Relaxed point defects in TbPdMg (P-62m)

Each is one defect in a periodic cell, named by the atoms that it adds and removes. Nearby atoms may have rearranged, and its site needn't be the most stable one. Unless it was free, the lattice is the bulk crystal's, which may come from another functional.

One interstitial H atom (HMg6Pd6Tb6), relaxed in r2SCAN with the lattice free:
19
Lattice="3.7112 6.428 0 3.7112 -6.428 0 0 0 -8.2226" pbc="T T T"
Pd 3.712 -2.151 -6.201
Mg 0.905 -1.566 -6.193
Mg 5.622 -0.013 -6.193
Mg 0.897 1.553 -6.193
Pd 3.712 2.134 -6.118
Tb 2.23 -3.778 -4.126
Tb 5.862 -2.621 -4.126
Tb 3.044 -0.055 -4.126
H 3.712 2.134 -4.126
Pd 3.712 6.419 -4.126
Pd 3.712 -2.151 -2.051
Mg 0.905 -1.566 -2.059
Mg 5.622 -0.013 -2.059
Mg 0.897 1.553 -2.059
Pd 3.712 2.134 -2.134
Tb 3.073 0.038 -0.015
Tb 5.846 2.628 -0.015
Tb 2.216 3.735 -0.015
Pd 3.712 6.419 -0.015
